Relaxed structures from a DFT study of Ni(cyclo[CCHCHCHCH]) adsorbed on Ni-terminated δ-Ni2Si(100) (axes b < a < c)

They can include metastable forms and reference structures, such as a clean host or a free molecule. Learned potentials proposed many of the starting structures, and made any amorphous part.

A slab (C5H4Ni49Si24), relaxed in rev-vdW-DF2 with the first 32 atoms held:
82
Lattice="10.2355 0 0 -0.551 10.2207 0 0 0 22.5" pbc="T T F"
Ni 0.311 1.679 6
Ni 7.85 4.234 6
Ni 5.154 6.789 6
Ni 2.457 9.344 6
Ni 4.737 0.949 6.646
Ni 2.041 3.504 6.646
Ni 9.58 6.059 6.646
Ni 6.883 8.614 6.646
Si 9.008 0.055 6.872
Si 6.311 2.61 6.872
Si 3.615 5.165 6.872
Si 0.918 7.72 6.872
Si 2.542 1.332 7.232
Si -0.155 3.887 7.232
Si 7.384 6.443 7.232
Si 4.687 8.998 7.232
Ni 8.507 2.226 7.459
Ni 5.81 4.782 7.459
Ni 3.114 7.337 7.459
Ni 0.417 9.892 7.459
Ni 6.777 0.401 8.104
Ni 4.081 2.956 8.104
Ni 1.384 5.511 8.104
Ni 8.923 8.067 8.104
Ni 0.762 2.154 8.508
Ni 8.3 4.709 8.508
Ni 5.604 7.264 8.508
Ni 2.907 9.819 8.508
Ni 9.268 0.329 9.154
Ni 6.571 2.884 9.154
Ni 3.874 5.439 9.154
Ni 1.178 7.994 9.154
Si 9.821 6.314 9.266
Si 4.995 1.221 9.386
Si 2.309 3.763 9.357
Si 7.128 8.896 9.359
Si 3.369 7.596 9.73
Si 0.662 10.161 9.73
Si 8.754 2.463 9.801
Si 6.034 5.041 9.801
Ni 0.092 4.126 9.928
Ni 7.61 6.701 9.929
Ni 2.778 1.591 9.985
Ni 4.934 9.247 9.986
Ni 7.184 0.863 10.54
Ni 4.521 3.386 10.54
Ni 1.91 5.917 10.563
Ni 9.3 8.614 10.564
Ni 2.465 9.353 10.945
Ni 0.391 1.597 11.119
Ni 7.873 4.256 11.053
Ni 5.069 6.864 11.119
Ni 9.53 6.004 11.484
Ni 4.721 0.93 11.638
Ni 2 3.531 11.618
Si 0.859 7.657 11.639
Ni 6.916 8.573 11.621
Ni 8.502 2.192 12.222
Ni 5.779 4.774 12.222
Si 3.537 5.158 12.209
Si 8.456 10.196 12.214
Si 2.506 1.39 12.34
Si 6.265 2.559 12.292
Si -0.17 3.87 12.264
Si 7.371 6.425 12.266
Si 4.751 8.962 12.34
Ni 2.973 7.41 12.49
Ni 0.498 9.756 12.491
Ni 6.804 0.379 12.916
Ni 4.058 2.98 12.915
Ni 1.246 5.631 12.957
Ni 9.057 7.932 12.959
Ni 2.904 9.809 13.395
C 1.765 8.589 14.262
C 2.014 7.155 14.487
C 0.318 8.768 14.482
C 0.769 6.489 14.801
H 2.979 6.786 14.846
C -0.285 7.492 14.799
H -0.094 9.713 14.847
H 0.691 5.581 15.404
H 9.047 7.37 15.402

A slab (C5H4Ni49Si24), relaxed in rev-vdW-DF2 with the first 32 atoms held:
82
Lattice="10.2355 0 0 -0.551 10.2207 0 0 0 22.5" pbc="T T F"
Ni 0.311 1.679 6
Ni 7.85 4.234 6
Ni 5.154 6.789 6
Ni 2.457 9.344 6
Ni 4.737 0.949 6.646
Ni 2.041 3.504 6.646
Ni 9.58 6.059 6.646
Ni 6.883 8.614 6.646
Si 9.008 0.055 6.872
Si 6.311 2.61 6.872
Si 3.615 5.165 6.872
Si 0.918 7.72 6.872
Si 2.542 1.332 7.232
Si -0.155 3.887 7.232
Si 7.384 6.443 7.232
Si 4.687 8.998 7.232
Ni 8.507 2.226 7.459
Ni 5.81 4.782 7.459
Ni 3.114 7.337 7.459
Ni 0.417 9.892 7.459
Ni 6.777 0.401 8.104
Ni 4.081 2.956 8.104
Ni 1.384 5.511 8.104
Ni 8.923 8.067 8.104
Ni 0.762 2.154 8.508
Ni 8.3 4.709 8.508
Ni 5.604 7.264 8.508
Ni 2.907 9.819 8.508
Ni 9.268 0.329 9.154
Ni 6.571 2.884 9.154
Ni 3.874 5.439 9.154
Ni 1.178 7.994 9.154
Si 2.309 3.773 9.343
Si 9.827 6.324 9.288
Si 4.998 1.224 9.373
Si 7.135 8.895 9.351
Si 3.373 7.599 9.698
Si 0.666 10.153 9.738
Si 8.753 2.469 9.801
Si 6.032 5.048 9.809
Ni 0.096 4.137 9.914
Ni 7.616 6.706 9.932
Ni 2.777 1.589 9.958
Ni 4.931 9.246 9.97
Ni 7.187 0.858 10.536
Ni 4.516 3.392 10.537
Ni 1.915 5.968 10.571
Ni 9.335 8.602 10.573
Ni 7.889 4.281 11.045
Ni 2.43 9.263 10.988
Ni 0.375 1.596 11.109
Ni 5.008 6.849 11.141
Ni 9.544 6.036 11.506
Ni 4.692 0.911 11.601
Ni 2.01 3.52 11.584
Ni 6.881 8.562 11.594
Si 0.864 7.647 11.843
Ni 8.485 2.206 12.213
Si -0.165 3.87 12.242
Ni 5.791 4.766 12.215
Si 8.416 10.207 12.211
Si 2.492 1.376 12.292
Si 6.24 2.54 12.273
Si 3.551 5.155 12.26
Si 7.372 6.432 12.284
Si 4.7 8.956 12.311
Ni 0.458 9.792 12.559
Ni 3.003 7.389 12.727
Ni 6.77 0.367 12.894
Ni 4.048 2.963 12.902
Ni 1.334 5.509 12.931
Ni 8.927 8.029 12.991
Ni 2.886 9.844 13.39
C 0.277 8.241 14.066
C 1.389 7.213 14.178
H 1.084 6.183 14.579
C 0.811 9.434 14.69
C 2.527 7.861 14.82
H 0.762 0.067 15.008
C 2.16 9.209 15.162
H 3.349 7.327 15.3
H 2.656 9.798 15.937

A slab (C5H4Ni49Si24), relaxed in rev-vdW-DF2 with the first 32 atoms held:
82
Lattice="10.2355 0 0 -0.551 10.2207 0 0 0 22.5" pbc="T T F"
Ni 0.311 1.679 6
Ni 7.85 4.234 6
Ni 5.154 6.789 6
Ni 2.457 9.344 6
Ni 4.737 0.949 6.646
Ni 2.041 3.504 6.646
Ni 9.58 6.059 6.646
Ni 6.883 8.614 6.646
Si 9.008 0.055 6.872
Si 6.311 2.61 6.872
Si 3.615 5.165 6.872
Si 0.918 7.72 6.872
Si 2.542 1.332 7.232
Si -0.155 3.887 7.232
Si 7.384 6.443 7.232
Si 4.687 8.998 7.232
Ni 8.507 2.226 7.459
Ni 5.81 4.782 7.459
Ni 3.114 7.337 7.459
Ni 0.417 9.892 7.459
Ni 6.777 0.401 8.104
Ni 4.081 2.956 8.104
Ni 1.384 5.511 8.104
Ni 8.923 8.067 8.104
Ni 0.762 2.154 8.508
Ni 8.3 4.709 8.508
Ni 5.604 7.264 8.508
Ni 2.907 9.819 8.508
Ni 9.268 0.329 9.154
Ni 6.571 2.884 9.154
Ni 3.874 5.439 9.154
Ni 1.178 7.994 9.154
Si 4.987 1.216 9.287
Si 2.293 3.784 9.362
Si 9.848 6.343 9.383
Si 7.152 8.881 9.353
Si 8.736 2.467 9.787
Si 6.045 5.025 9.784
Si 3.337 7.56 9.792
Si 0.63 10.127 9.791
Ni 2.766 1.586 9.916
Ni 0.078 4.142 9.94
Ni 7.63 6.691 9.941
Ni 4.932 9.24 9.902
Ni 1.82 5.927 10.55
Ni 7.209 0.814 10.589
Ni 4.47 3.415 10.565
Ni 9.321 8.53 10.55
Ni 0.357 1.722 11.041
Ni 7.926 4.31 11.047
Ni 5.204 6.843 11.038
Ni 2.478 9.365 10.951
Ni 4.712 0.934 11.483
Ni 2.037 3.469 11.609
Ni 9.616 6.097 11.626
Ni 6.873 8.616 11.603
Si 6.277 2.58 11.996
Si 2.523 1.317 12.248
Ni 8.499 2.223 12.22
Ni 5.81 4.783 12.22
Ni 3.088 7.297 12.239
Si 4.694 8.946 12.21
Ni 0.397 9.861 12.241
Si 8.935 0 12.287
Si -0.15 3.898 12.27
Si 3.561 5.083 12.251
Si 7.399 6.452 12.272
Si 0.91 7.702 12.592
Ni 1.376 5.479 12.935
Ni 8.905 8.058 12.94
Ni 6.671 0.387 13.016
Ni 4.138 2.861 12.999
Ni 2.834 9.621 13.334
C 4.568 1.724 14.422
C 5.944 1.28 14.701
C 3.713 0.631 14.906
H 6.765 1.975 14.891
C 5.38 10.123 15.033
H 2.68 0.779 15.233
C 3.965 9.708 15.162
H 6.2 9.564 15.487
H 3.666 8.82 15.722

A slab (C5H4Ni49Si24), relaxed in rev-vdW-DF2 with the first 32 atoms held:
82
Lattice="10.2355 0 0 -0.551 10.2207 0 0 0 22.5" pbc="T T F"
Ni 0.311 1.679 6
Ni 7.85 4.234 6
Ni 5.154 6.789 6
Ni 2.457 9.344 6
Ni 4.737 0.949 6.646
Ni 2.041 3.504 6.646
Ni 9.58 6.059 6.646
Ni 6.883 8.614 6.646
Si 9.008 0.055 6.872
Si 6.311 2.61 6.872
Si 3.615 5.165 6.872
Si 0.918 7.72 6.872
Si 2.542 1.332 7.232
Si -0.155 3.887 7.232
Si 7.384 6.443 7.232
Si 4.687 8.998 7.232
Ni 8.507 2.226 7.459
Ni 5.81 4.782 7.459
Ni 3.114 7.337 7.459
Ni 0.417 9.892 7.459
Ni 6.777 0.401 8.104
Ni 4.081 2.956 8.104
Ni 1.384 5.511 8.104
Ni 8.923 8.067 8.104
Ni 0.762 2.154 8.508
Ni 8.3 4.709 8.508
Ni 5.604 7.264 8.508
Ni 2.907 9.819 8.508
Ni 9.268 0.329 9.154
Ni 6.571 2.884 9.154
Ni 3.874 5.439 9.154
Ni 1.178 7.994 9.154
Si 2.309 3.763 9.348
Si 9.821 6.327 9.276
Si 4.997 1.216 9.397
Si 7.13 8.895 9.384
Si 3.379 7.585 9.709
Si 8.742 2.475 9.787
Si 6.04 5.038 9.798
Si 0.65 10.159 9.768
Ni 0.101 4.15 9.91
Ni 7.606 6.695 9.946
Ni 2.778 1.581 9.99
Ni 4.937 9.246 9.993
Ni 7.192 0.856 10.546
Ni 4.532 3.378 10.542
Ni 9.293 8.572 10.516
Ni 1.905 5.955 10.623
Ni 2.503 9.302 10.935
Ni 0.375 1.763 11.031
Ni 7.902 4.269 11.052
Ni 5.079 6.867 11.115
Ni 9.572 6.02 11.493
Ni 2.027 3.543 11.602
Ni 4.687 0.925 11.655
Ni 6.92 8.561 11.656
Si 0.873 7.699 11.769
Ni 8.501 2.189 12.22
Si -0.169 3.868 12.248
Ni 5.821 4.783 12.213
Si 3.583 5.152 12.164
Ni 0.446 9.918 12.189
Si 6.266 2.556 12.273
Si 7.431 6.436 12.292
Si 4.724 8.976 12.337
Si 8.426 10.188 12.282
Si 2.503 1.431 12.377
Ni 3 7.36 12.554
Ni 6.781 0.386 12.921
Ni 4.079 3.006 12.917
Ni 9.153 8.018 12.943
Ni 1.248 5.508 13.027
Ni 2.763 9.74 13.357
C 1.896 8.281 14.222
C 0.438 7.928 14.384
C 2.626 7.099 14.62
C 0.39 6.524 14.811
H 3.681 7.082 14.903
H -0.188 8.667 14.915
C 1.705 6.03 14.972
H 9.728 6.03 15.183
H 1.975 5.121 15.511

A slab (C5H4Ni49Si24), relaxed in rev-vdW-DF2 with the first 32 atoms held:
82
Lattice="10.2355 0 0 -0.551 10.2207 0 0 0 22.5" pbc="T T F"
Ni 0.311 1.679 6
Ni 7.85 4.234 6
Ni 5.154 6.789 6
Ni 2.457 9.344 6
Ni 4.737 0.949 6.646
Ni 2.041 3.504 6.646
Ni 9.58 6.059 6.646
Ni 6.883 8.614 6.646
Si 9.008 0.055 6.872
Si 6.311 2.61 6.872
Si 3.615 5.165 6.872
Si 0.918 7.72 6.872
Si 2.542 1.332 7.232
Si -0.155 3.887 7.232
Si 7.384 6.443 7.232
Si 4.687 8.998 7.232
Ni 8.507 2.226 7.459
Ni 5.81 4.782 7.459
Ni 3.114 7.337 7.459
Ni 0.417 9.892 7.459
Ni 6.777 0.401 8.104
Ni 4.081 2.956 8.104
Ni 1.384 5.511 8.104
Ni 8.923 8.067 8.104
Ni 0.762 2.154 8.508
Ni 8.3 4.709 8.508
Ni 5.604 7.264 8.508
Ni 2.907 9.819 8.508
Ni 9.268 0.329 9.154
Ni 6.571 2.884 9.154
Ni 3.874 5.439 9.154
Ni 1.178 7.994 9.154
Si 7.135 8.88 9.277
Si 4.989 1.23 9.367
Si 2.31 3.788 9.382
Si 9.847 6.325 9.368
Si 8.74 2.475 9.785
Si 6.037 5.003 9.787
Si 3.322 7.575 9.787
Si 0.653 10.139 9.785
Ni 2.779 1.592 9.946
Ni 0.092 4.138 9.947
Ni 7.627 6.683 9.913
Ni 4.914 9.254 9.912
Ni 7.164 0.869 10.581
Ni 4.524 3.374 10.552
Ni 1.777 5.977 10.552
Ni 9.369 8.478 10.582
Ni 5.159 6.795 10.929
Ni 7.906 4.296 11.038
Ni 2.515 9.403 11.038
Ni 0.385 1.756 11.052
Ni 6.846 8.576 11.467
Ni 4.758 0.912 11.629
Ni 2.083 3.549 11.623
Ni 9.541 6.079 11.63
Si 9.006 0.054 11.917
Ni 8.511 2.245 12.231
Ni 5.794 4.741 12.231
Si 7.366 6.423 12.242
Ni 3.073 7.319 12.231
Si 4.668 8.98 12.241
Ni 0.435 9.898 12.232
Si 2.559 1.352 12.277
Si 6.264 2.523 12.287
Si -0.136 3.906 12.277
Si 0.833 7.669 12.289
Si 3.611 5.162 12.562
Ni 4.081 2.935 12.934
Ni 1.362 5.511 12.934
Ni 6.934 0.328 13.001
Ni 8.839 8.221 13.002
Ni 5.465 7.119 13.333
C 6.446 8.157 14.536
C 7.887 7.982 14.778
C 6.19 9.586 14.776
C 7.979 0.054 14.889
C 8.504 9.257 14.89
H 8.326 7.032 15.092
H 5.216 9.971 15.089
H 8.123 1.052 15.303
H 9.493 9.458 15.304
